Relaxed surfaces of CuAu3 (I-43m)

Miller indices refer to the conventional cell with roughly a = 8.0 Å. A slab's termination, or an adsorbate's site, needn't be the most stable one. Unless it was free, the lattice is the bulk crystal's, which may come from another functional.

A (111) slab (48 Au and 16 Cu atoms), relaxed in r2SCAN with the first 32 atoms held:
64
Lattice="11.3686 0 0 5.6843 9.8455 0 0 0 21.35" pbc="T T F"
Au 2.811 0.025 5.892
Au 8.557 0.025 5.892
Au 5.684 0.112 5.899
Au 1.428 2.422 5.892
Au 9.941 2.422 5.892
Au 2.939 4.867 5.899
Au 8.43 4.867 5.899
Au 4.301 7.398 5.892
Au 7.068 7.398 5.892
Au 11.369 4.943 5.998
Au 9.965 7.374 5.998
Au 12.772 7.374 5.998
Cu 0 0 6.1
Cu 4.348 2.51 6.123
Cu 7.021 2.51 6.123
Cu 5.684 4.825 6.123
Cu 5.684 3.282 8.181
Au 1.387 0.801 8.349
Au 9.981 0.801 8.349
Au 4.297 0.869 8.252
Au 7.072 0.869 8.252
Au 2.901 3.287 8.252
Au 8.467 3.287 8.252
Au 11.369 3.35 8.307
Au 4.289 5.69 8.252
Au 7.08 5.69 8.252
Cu 10.037 5.795 8.327
Cu 12.7 5.795 8.327
Cu 11.369 8.101 8.327
Au 5.684 8.243 8.349
Au 8.585 8.17 8.307
Au 14.152 8.17 8.307
Cu 11.369 6.564 10.494
Au 2.743 1.584 10.613
Au 8.625 1.584 10.613
Cu 11.369 1.563 10.627
Au 5.684 1.662 10.616
Au 4.282 4.092 10.616
Au 7.087 4.092 10.616
Au 9.98 4.155 10.562
Au 12.758 4.155 10.562
Au 8.588 6.565 10.562
Au 14.149 6.565 10.562
Au 5.684 6.678 10.613
Au 9.977 8.971 10.562
Au 12.76 8.971 10.562
Cu 7.038 9.064 10.627
Cu 15.7 9.064 10.627
Cu 0 0 12.675
Cu 4.24 2.448 12.742
Cu 7.128 2.448 12.742
Cu 5.684 4.949 12.742
Au 9.974 2.423 12.935
Au 12.764 2.423 12.935
Au 7.085 7.426 12.935
Au 15.652 7.426 12.935
Au 8.48 9.842 12.935
Au 14.257 9.842 12.935
Au 5.684 0.146 13.011
Au 2.968 4.85 13.011
Au 8.4 4.85 13.011
Au 11.369 4.941 12.989
Au 9.964 7.375 12.989
Au 12.774 7.375 12.989

A (111) slab with O added as an adsorbate (48 Au, 16 Cu and 1 O atoms), relaxed in r2SCAN with the first 32 atoms held:
65
Lattice="11.3686 0 0 5.6843 9.8455 0 0 0 21.35" pbc="T T F"
Au 5.684 0.135 5.811
Au 2.959 4.855 5.811
Au 8.41 4.855 5.811
Au 11.369 4.941 5.847
Au 9.963 7.375 5.847
Au 12.774 7.375 5.847
Au 9.974 2.421 5.906
Au 12.763 2.421 5.906
Au 7.083 7.427 5.906
Au 15.654 7.427 5.906
Au 8.478 9.843 5.906
Au 14.259 9.843 5.906
Cu 0 0 6.146
Cu 4.242 2.449 6.05
Cu 7.126 2.449 6.05
Cu 5.684 4.947 6.05
Cu 11.369 1.538 8.203
Au 2.783 1.607 8.222
Au 8.585 1.607 8.222
Au 5.684 1.68 8.181
Au 4.297 4.083 8.181
Au 7.072 4.083 8.181
Au 5.684 6.632 8.222
Cu 7.016 9.077 8.203
Cu 15.721 9.077 8.203
Au 9.981 4.151 8.277
Au 12.756 4.151 8.277
Au 8.585 6.568 8.277
Cu 11.369 6.564 8.349
Au 14.152 6.568 8.277
Au 9.973 8.972 8.277
Au 12.764 8.972 8.277
Au 1.393 0.804 10.477
Au 9.976 0.804 10.477
Au 11.369 3.349 10.539
Cu 10.048 5.801 10.499
Cu 12.689 5.801 10.499
Cu 11.369 8.088 10.499
Au 5.684 8.237 10.477
Au 8.585 8.171 10.539
Au 14.153 8.171 10.539
Au 4.296 0.844 10.565
Au 7.072 0.844 10.565
Au 2.879 3.299 10.565
Cu 5.684 3.282 10.578
Au 8.49 3.299 10.565
Au 4.267 5.703 10.565
Au 7.102 5.703 10.565
O 5.684 3.282 12.624
Cu 0 0 12.722
Cu 4.046 2.336 12.807
Cu 7.322 2.336 12.807
Au 11.369 4.94 12.835
Cu 5.684 5.173 12.807
Au 9.962 7.376 12.835
Au 12.775 7.376 12.835
Au 8.535 4.928 12.872
Au 14.202 4.928 12.872
Au 11.369 9.836 12.872
Au 2.786 0.011 12.956
Au 8.583 0.011 12.956
Au 1.403 2.407 12.956
Au 9.966 2.407 12.956
Au 4.301 7.427 12.956
Au 7.067 7.427 12.956

A (111) slab with O added as an adsorbate (48 Au, 16 Cu and 1 O atoms), relaxed in r2SCAN with the first 32 atoms held:
65
Lattice="11.3686 0 0 5.6843 9.8455 0 0 0 21.35" pbc="T T F"
Au 2.811 0.025 5.892
Au 8.557 0.025 5.892
Au 5.684 0.112 5.899
Au 1.428 2.422 5.892
Au 9.941 2.422 5.892
Au 2.939 4.867 5.899
Au 8.43 4.867 5.899
Au 4.301 7.398 5.892
Au 7.068 7.398 5.892
Au 11.369 4.943 5.998
Au 9.965 7.374 5.998
Au 12.772 7.374 5.998
Cu 0 0 6.1
Cu 4.348 2.51 6.123
Cu 7.021 2.51 6.123
Cu 5.684 4.825 6.123
Cu 5.684 3.282 8.181
Au 1.387 0.801 8.349
Au 9.981 0.801 8.349
Au 4.297 0.869 8.252
Au 7.072 0.869 8.252
Au 2.901 3.287 8.252
Au 8.467 3.287 8.252
Au 11.369 3.35 8.307
Au 4.289 5.69 8.252
Au 7.08 5.69 8.252
Cu 10.037 5.795 8.327
Cu 12.7 5.795 8.327
Cu 11.369 8.101 8.327
Au 5.684 8.243 8.349
Au 8.585 8.17 8.307
Au 14.152 8.17 8.307
Cu 11.369 6.564 10.474
Au 2.778 1.604 10.618
Au 8.59 1.604 10.618
Cu 11.369 1.556 10.595
Au 5.684 1.666 10.626
Au 4.285 4.09 10.626
Au 7.084 4.09 10.626
Au 9.985 4.155 10.552
Au 12.752 4.155 10.552
Au 5.684 6.637 10.618
Au 8.591 6.569 10.552
Au 14.146 6.569 10.552
Au 9.975 8.966 10.552
Au 12.762 8.966 10.552
Cu 7.032 9.067 10.595
Cu 15.705 9.067 10.595
Cu 0 0 12.635
Cu 4.18 2.414 12.849
Cu 7.188 2.414 12.849
Cu 5.684 5.018 12.849
Au 5.684 0.028 12.94
Au 9.978 2.413 12.906
Au 12.759 2.413 12.906
Au 2.866 4.909 12.94
Au 8.502 4.909 12.94
Au 7.078 7.435 12.906
Au 15.659 7.435 12.906
Au 8.469 9.844 12.906
Au 14.268 9.844 12.906
Au 11.369 4.93 13.007
Au 9.954 7.381 13.007
Au 12.783 7.381 13.007
O 5.684 3.282 13.578

A (111) slab (48 Au and 16 Cu atoms), relaxed in r2SCAN with the first 32 atoms held:
64
Lattice="11.3686 0 0 5.6843 9.8455 0 0 0 21.35" pbc="T T F"
Au 5.684 0.135 5.811
Au 2.959 4.855 5.811
Au 8.41 4.855 5.811
Au 11.369 4.941 5.847
Au 9.963 7.375 5.847
Au 12.774 7.375 5.847
Au 9.974 2.421 5.906
Au 12.763 2.421 5.906
Au 7.083 7.427 5.906
Au 15.654 7.427 5.906
Au 8.478 9.843 5.906
Au 14.259 9.843 5.906
Cu 0 0 6.146
Cu 4.242 2.449 6.05
Cu 7.126 2.449 6.05
Cu 5.684 4.947 6.05
Cu 11.369 1.538 8.203
Au 2.783 1.607 8.222
Au 8.585 1.607 8.222
Au 5.684 1.68 8.181
Au 4.297 4.083 8.181
Au 7.072 4.083 8.181
Au 5.684 6.632 8.222
Cu 7.016 9.077 8.203
Cu 15.721 9.077 8.203
Au 9.981 4.151 8.277
Au 12.756 4.151 8.277
Au 8.585 6.568 8.277
Cu 11.369 6.564 8.349
Au 14.152 6.568 8.277
Au 9.973 8.972 8.277
Au 12.764 8.972 8.277
Au 1.395 0.805 10.482
Au 9.973 0.805 10.482
Cu 5.684 3.282 10.53
Au 11.369 3.34 10.533
Cu 10.047 5.801 10.499
Cu 12.69 5.801 10.499
Cu 11.369 8.09 10.499
Au 5.684 8.235 10.482
Au 8.577 8.175 10.533
Au 14.16 8.175 10.533
Au 4.298 0.838 10.559
Au 7.07 0.838 10.559
Au 2.875 3.303 10.559
Au 8.493 3.303 10.559
Au 4.261 5.704 10.559
Au 7.107 5.704 10.559
Cu 4.362 2.518 12.64
Cu 7.007 2.518 12.64
Cu 5.684 4.809 12.64
Cu 0 0 12.704
Au 11.369 4.945 12.802
Au 9.967 7.373 12.802
Au 12.77 7.373 12.802
Au 2.815 0.028 12.938
Au 8.553 0.028 12.938
Au 5.684 0.13 12.915
Au 1.432 2.424 12.938
Au 9.937 2.424 12.938
Au 2.954 4.858 12.915
Au 8.414 4.858 12.915
Au 4.301 7.393 12.938
Au 7.068 7.393 12.938

A (111) slab with OH added as an adsorbate (48 Au, 16 Cu, 1 H and 1 O atoms), relaxed in r2SCAN with the first 32 atoms held:
66
Lattice="11.3686 0 0 5.6843 9.8455 0 0 0 21.35" pbc="T T F"
Au 2.811 0.025 5.892
Au 8.557 0.025 5.892
Au 5.684 0.112 5.899
Au 1.428 2.422 5.892
Au 9.941 2.422 5.892
Au 2.939 4.867 5.899
Au 8.43 4.867 5.899
Au 4.301 7.398 5.892
Au 7.068 7.398 5.892
Au 11.369 4.943 5.998
Au 9.965 7.374 5.998
Au 12.772 7.374 5.998
Cu 0 0 6.1
Cu 4.348 2.51 6.123
Cu 7.021 2.51 6.123
Cu 5.684 4.825 6.123
Cu 5.684 3.282 8.181
Au 1.387 0.801 8.349
Au 9.981 0.801 8.349
Au 4.297 0.869 8.252
Au 7.072 0.869 8.252
Au 2.901 3.287 8.252
Au 8.467 3.287 8.252
Au 11.369 3.35 8.307
Au 4.289 5.69 8.252
Au 7.08 5.69 8.252
Cu 10.037 5.795 8.327
Cu 12.7 5.795 8.327
Cu 11.369 8.101 8.327
Au 5.684 8.243 8.349
Au 8.585 8.17 8.307
Au 14.152 8.17 8.307
Au 9.983 4.156 10.548
Au 12.754 4.155 10.549
Au 8.59 6.568 10.549
Cu 11.368 6.564 10.487
Au 14.146 6.568 10.549
Au 9.975 8.967 10.549
Au 12.761 8.967 10.549
Au 2.772 1.6 10.612
Au 8.596 1.601 10.611
Cu 11.368 1.557 10.599
Au 5.684 1.67 10.643
Au 4.287 4.088 10.643
Au 7.08 4.088 10.642
Au 5.684 6.645 10.611
Cu 7.032 9.067 10.599
Cu 15.704 9.067 10.599
Cu -0.001 0 12.63
Cu 4.118 2.378 12.802
Cu 7.25 2.378 12.802
Cu 5.683 5.09 12.802
Au 5.683 0.021 12.946
Au 9.985 2.415 12.912
Au 12.751 2.415 12.913
Au 2.86 4.912 12.946
Au 8.507 4.912 12.945
Au 7.083 7.441 12.912
Au 15.652 7.441 12.912
Au 8.466 9.836 12.913
Au 14.27 9.836 12.912
Au 11.368 4.935 12.995
Au 9.957 7.378 12.996
Au 12.778 7.378 12.996
O 5.684 3.282 13.739
H 5.684 3.282 14.704

A (111) slab with OH added as an adsorbate (48 Au, 16 Cu, 1 H and 1 O atoms), relaxed in r2SCAN with the first 32 atoms held:
66
Lattice="11.3686 0 0 5.6843 9.8455 0 0 0 21.35" pbc="T T F"
Au 5.684 0.135 5.811
Au 2.959 4.855 5.811
Au 8.41 4.855 5.811
Au 11.369 4.941 5.847
Au 9.963 7.375 5.847
Au 12.774 7.375 5.847
Au 9.974 2.421 5.906
Au 12.763 2.421 5.906
Au 7.083 7.427 5.906
Au 15.654 7.427 5.906
Au 8.478 9.843 5.906
Au 14.259 9.843 5.906
Cu 0 0 6.146
Cu 4.242 2.449 6.05
Cu 7.126 2.449 6.05
Cu 5.684 4.947 6.05
Cu 11.369 1.538 8.203
Au 2.783 1.607 8.222
Au 8.585 1.607 8.222
Au 5.684 1.68 8.181
Au 4.297 4.083 8.181
Au 7.072 4.083 8.181
Au 5.684 6.632 8.222
Cu 7.016 9.077 8.203
Cu 15.721 9.077 8.203
Au 9.981 4.151 8.277
Au 12.756 4.151 8.277
Au 8.585 6.568 8.277
Cu 11.369 6.564 8.349
Au 14.152 6.568 8.277
Au 9.973 8.972 8.277
Au 12.764 8.972 8.277
Au 1.388 0.805 10.474
Au 9.97 0.804 10.477
Cu 5.68 3.282 10.481
Au 11.365 3.345 10.531
Cu 10.046 5.803 10.494
Cu 12.682 5.802 10.494
Cu 11.364 8.086 10.494
Au 5.679 8.237 10.475
Au 8.575 8.175 10.529
Au 14.151 8.172 10.532
Au 4.299 0.865 10.579
Au 7.062 0.864 10.579
Au 2.897 3.294 10.579
Au 8.465 3.294 10.579
Au 4.278 5.687 10.579
Au 7.082 5.687 10.579
Cu 11.362 0 12.714
Cu 4.123 2.385 12.793
Cu 7.229 2.386 12.788
Au 11.359 4.938 12.828
Cu 5.677 5.075 12.79
Au 9.952 7.376 12.826
Au 12.766 7.376 12.828
Au 2.787 0.016 12.944
Au 8.566 0.016 12.946
Au 1.403 2.412 12.945
Au 9.949 2.412 12.946
Au 8.526 4.927 12.862
Au 14.194 4.928 12.86
Au 4.293 7.417 12.945
Au 7.06 7.417 12.945
Au 11.361 9.836 12.861
O 5.677 3.282 13.729
H 5.678 3.281 14.693

A (111) slab (48 Au and 16 Cu atoms), relaxed in HSE06+D4 with the first 32 atoms held:
64
Lattice="11.3686 0 0 5.6843 9.8455 0 0 0 21.35" pbc="T T F"
Au 5.684 0.135 5.811
Au 2.959 4.855 5.811
Au 8.41 4.855 5.811
Au 11.369 4.941 5.847
Au 9.963 7.375 5.847
Au 12.774 7.375 5.847
Au 9.974 2.421 5.906
Au 12.763 2.421 5.906
Au 7.083 7.427 5.906
Au 15.654 7.427 5.906
Au 8.478 9.843 5.906
Au 14.259 9.843 5.906
Cu 0 0 6.146
Cu 4.242 2.449 6.05
Cu 7.126 2.449 6.05
Cu 5.684 4.947 6.05
Cu 11.369 1.538 8.203
Au 2.783 1.607 8.222
Au 8.585 1.607 8.222
Au 5.684 1.68 8.181
Au 4.297 4.083 8.181
Au 7.072 4.083 8.181
Au 5.684 6.632 8.222
Cu 7.016 9.077 8.203
Cu 15.721 9.077 8.203
Au 9.981 4.151 8.277
Au 12.756 4.151 8.277
Au 8.585 6.568 8.277
Cu 11.369 6.564 8.349
Au 14.152 6.568 8.277
Au 9.973 8.972 8.277
Au 12.764 8.972 8.277
Au 1.392 0.804 10.448
Au 9.976 0.804 10.448
Au 5.684 8.238 10.448
Au 4.29 0.839 10.511
Au 7.078 0.839 10.511
Au 2.872 3.296 10.511
Cu 5.684 3.282 10.474
Au 8.497 3.296 10.511
Au 11.369 3.347 10.503
Au 4.266 5.711 10.511
Au 7.103 5.711 10.511
Cu 10.02 5.785 10.482
Cu 12.717 5.785 10.482
Cu 11.369 8.121 10.482
Au 8.583 8.172 10.503
Au 14.155 8.172 10.503
Cu 4.336 2.503 12.615
Cu 7.032 2.503 12.615
Cu 5.684 4.839 12.615
Cu 0 0 12.675
Au 5.684 0.064 12.839
Au 2.898 4.891 12.839
Au 8.471 4.891 12.839
Au 11.369 4.944 12.807
Au 9.966 7.373 12.807
Au 12.771 7.373 12.807
Au 2.826 0.027 12.874
Au 8.543 0.027 12.874
Au 1.436 2.434 12.874
Au 9.932 2.434 12.874
Au 4.295 7.385 12.874
Au 7.074 7.385 12.874

A (111) slab with O added as an adsorbate (48 Au, 16 Cu and 1 O atoms), relaxed in HSE06+D4 with the first 32 atoms held:
65
Lattice="11.3686 0 0 5.6843 9.8455 0 0 0 21.35" pbc="T T F"
Au 5.684 0.135 5.811
Au 2.959 4.855 5.811
Au 8.41 4.855 5.811
Au 11.369 4.941 5.847
Au 9.963 7.375 5.847
Au 12.774 7.375 5.847
Au 9.974 2.421 5.906
Au 12.763 2.421 5.906
Au 7.083 7.427 5.906
Au 15.654 7.427 5.906
Au 8.478 9.843 5.906
Au 14.259 9.843 5.906
Cu 0 0 6.146
Cu 4.242 2.449 6.05
Cu 7.126 2.449 6.05
Cu 5.684 4.947 6.05
Cu 11.369 1.538 8.203
Au 2.783 1.607 8.222
Au 8.585 1.607 8.222
Au 5.684 1.68 8.181
Au 4.297 4.083 8.181
Au 7.072 4.083 8.181
Au 5.684 6.632 8.222
Cu 7.016 9.077 8.203
Cu 15.721 9.077 8.203
Au 9.981 4.151 8.277
Au 12.756 4.151 8.277
Au 8.585 6.568 8.277
Cu 11.369 6.564 8.349
Au 14.152 6.568 8.277
Au 9.973 8.972 8.277
Au 12.764 8.972 8.277
Au 1.394 0.805 10.451
Au 4.289 0.832 10.514
Au 7.08 0.832 10.514
Au 9.975 0.805 10.451
Au 2.865 3.298 10.514
Cu 5.684 3.282 10.51
Au 8.504 3.298 10.514
Au 11.369 3.336 10.503
Au 4.26 5.715 10.514
Au 7.108 5.715 10.514
Cu 10.021 5.786 10.479
Cu 12.716 5.786 10.479
Cu 11.369 8.119 10.479
Au 5.684 8.236 10.451
Au 8.573 8.178 10.503
Au 14.164 8.178 10.503
O 5.684 3.282 12.553
Cu 0 0 12.697
Cu 4.059 2.344 12.767
Cu 7.309 2.344 12.767
Au 11.369 4.936 12.832
Au 8.578 4.952 12.806
Au 14.16 4.952 12.806
Cu 5.684 5.158 12.767
Au 9.959 7.378 12.832
Au 12.778 7.378 12.832
Au 11.369 9.786 12.806
Au 2.799 0.008 12.891
Au 8.57 0.008 12.891
Au 1.407 2.42 12.891
Au 9.962 2.42 12.891
Au 4.292 7.417 12.891
Au 7.077 7.417 12.891

A (111) slab (48 Au and 16 Cu atoms), relaxed in HSE06+D4 with the first 32 atoms held:
64
Lattice="11.3686 0 0 5.6843 9.8455 0 0 0 21.35" pbc="T T F"
Au 2.811 0.025 5.892
Au 8.557 0.025 5.892
Au 5.684 0.112 5.899
Au 1.428 2.422 5.892
Au 9.941 2.422 5.892
Au 2.939 4.867 5.899
Au 8.43 4.867 5.899
Au 4.301 7.398 5.892
Au 7.068 7.398 5.892
Au 11.369 4.943 5.998
Au 9.965 7.374 5.998
Au 12.772 7.374 5.998
Cu 0 0 6.1
Cu 4.348 2.51 6.123
Cu 7.021 2.51 6.123
Cu 5.684 4.825 6.123
Cu 5.684 3.282 8.181
Au 1.387 0.801 8.349
Au 9.981 0.801 8.349
Au 4.297 0.869 8.252
Au 7.072 0.869 8.252
Au 2.901 3.287 8.252
Au 8.467 3.287 8.252
Au 11.369 3.35 8.307
Au 4.289 5.69 8.252
Au 7.08 5.69 8.252
Cu 10.037 5.795 8.327
Cu 12.7 5.795 8.327
Cu 11.369 8.101 8.327
Au 5.684 8.243 8.349
Au 8.585 8.17 8.307
Au 14.152 8.17 8.307
Au 9.969 4.148 10.514
Au 12.768 4.148 10.514
Au 8.577 6.56 10.514
Cu 11.369 6.564 10.488
Au 14.16 6.56 10.514
Au 9.976 8.983 10.514
Au 12.761 8.983 10.514
Au 2.773 1.601 10.56
Au 8.595 1.601 10.56
Cu 11.369 1.596 10.56
Au 5.684 1.669 10.572
Au 4.288 4.088 10.572
Au 7.081 4.088 10.572
Au 5.684 6.643 10.56
Cu 7.066 9.047 10.56
Cu 15.671 9.047 10.56
Cu 0 0 12.647
Cu 4.224 2.439 12.715
Cu 7.145 2.439 12.715
Cu 5.684 4.968 12.715
Au 5.684 0.109 12.933
Au 9.977 2.424 12.867
Au 12.76 2.424 12.867
Au 2.937 4.868 12.933
Au 8.432 4.868 12.933
Au 11.369 4.939 12.9
Au 7.088 7.428 12.867
Au 9.962 7.376 12.9
Au 12.776 7.376 12.9
Au 15.65 7.428 12.867
Au 8.479 9.839 12.867
Au 14.258 9.839 12.867

A (111) slab with OH added as an adsorbate (48 Au, 16 Cu, 1 H and 1 O atoms), relaxed in HSE06+D4 with the first 32 atoms held:
66
Lattice="11.3686 0 0 5.6843 9.8455 0 0 0 21.35" pbc="T T F"
Au 2.811 0.025 5.892
Au 8.557 0.025 5.892
Au 5.684 0.112 5.899
Au 1.428 2.422 5.892
Au 9.941 2.422 5.892
Au 2.939 4.867 5.899
Au 8.43 4.867 5.899
Au 4.301 7.398 5.892
Au 7.068 7.398 5.892
Au 11.369 4.943 5.998
Au 9.965 7.374 5.998
Au 12.772 7.374 5.998
Cu 0 0 6.1
Cu 4.348 2.51 6.123
Cu 7.021 2.51 6.123
Cu 5.684 4.825 6.123
Cu 5.684 3.282 8.181
Au 1.387 0.801 8.349
Au 9.981 0.801 8.349
Au 4.297 0.869 8.252
Au 7.072 0.869 8.252
Au 2.901 3.287 8.252
Au 8.467 3.287 8.252
Au 11.369 3.35 8.307
Au 4.289 5.69 8.252
Au 7.08 5.69 8.252
Cu 10.037 5.795 8.327
Cu 12.7 5.795 8.327
Cu 11.369 8.101 8.327
Au 5.684 8.243 8.349
Au 8.585 8.17 8.307
Au 14.152 8.17 8.307
Au 9.973 4.142 10.512
Au 12.763 4.142 10.512
Au 8.573 6.566 10.512
Cu 11.368 6.564 10.503
Au 14.163 6.566 10.512
Au 9.968 8.983 10.512
Au 12.768 8.983 10.512
Au 2.784 1.607 10.577
Au 8.584 1.608 10.577
Cu 11.368 1.582 10.55
Au 5.684 1.669 10.578
Au 4.287 4.088 10.578
Au 7.081 4.088 10.577
Au 5.684 6.63 10.577
Cu 7.054 9.054 10.55
Cu 15.682 9.055 10.55
Cu -0.001 0 12.645
Cu 4.138 2.389 12.767
Cu 7.23 2.389 12.766
Cu 5.683 5.067 12.767
Au 9.987 2.418 12.879
Au 12.75 2.418 12.88
Au 8.528 4.924 12.876
Au 11.368 4.929 12.94
Au 14.207 4.924 12.877
Au 7.087 7.44 12.88
Au 9.952 7.381 12.941
Au 12.783 7.381 12.94
Au 15.648 7.44 12.879
Au 8.468 9.833 12.88
Au 11.368 9.843 12.876
Au 14.267 9.833 12.88
O 5.684 3.282 13.717
H 5.684 3.282 14.677
